Relaxed crystal structures

BaNb2O6 (P-3), relaxed in r2SCAN:
{"group": "P-3", "cell": {"a": 5.359, "c": 5.669}, "sites": [["Ba", "1a", 0, 0, 0], ["Nb", "2d", "1/3", "2/3", 0.467], ["O", "6g", 0.0036, 0.3967, 0.6981]]}

BaNb2O6 (Pbam), relaxed in r2SCAN:
{"group": "Pbam", "cell": {"a": 6.13, "b": 10.47, "c": 3.897}, "sites": [["Ba", "2a", 0, 0, 0], ["Nb", "4h", 0.0447, 0.3483, 0.5], ["O", "4g", 0.0925, 0.3483, 0], ["O", "4h", 0.1136, 0.8048, 0.5], ["O", "4h", 0.1955, 0.5397, 0.5]]}
